Relaxed crystal structures

CdGaPS (R3m), relaxed in r2SCAN:
{"group": "R3m", "cell": {"a": 3.948, "c": 19.987}, "sites": [["Cd", "3a", 0, 0, 0], ["Ga", "3a", 0, 0, 0.4949], ["P", "3a", 0, 0, 0.1261], ["S", "3a", 0, 0, 0.6113]]}

CdGaPS (R3m), relaxed in r2SCAN:
{"group": "R3m", "cell": {"a": 4.096, "c": 19.499}, "sites": [["Cd", "3a", 0, 0, 0], ["Ga", "3a", 0, 0, 0.5176], ["S", "3a", 0, 0, 0.1387], ["P", "3a", 0, 0, 0.633]]}

CuGaS2 (P-4m2), relaxed in r2SCAN:
{"group": "P-4m2", "cell": {"a": 3.718, "c": 5.369}, "sites": [["Cu", "1a", 0, 0, 0], ["Ga", "1c", 0.5, 0.5, 0.5], ["S", "2g", 0, 0.5, 0.2464]]}
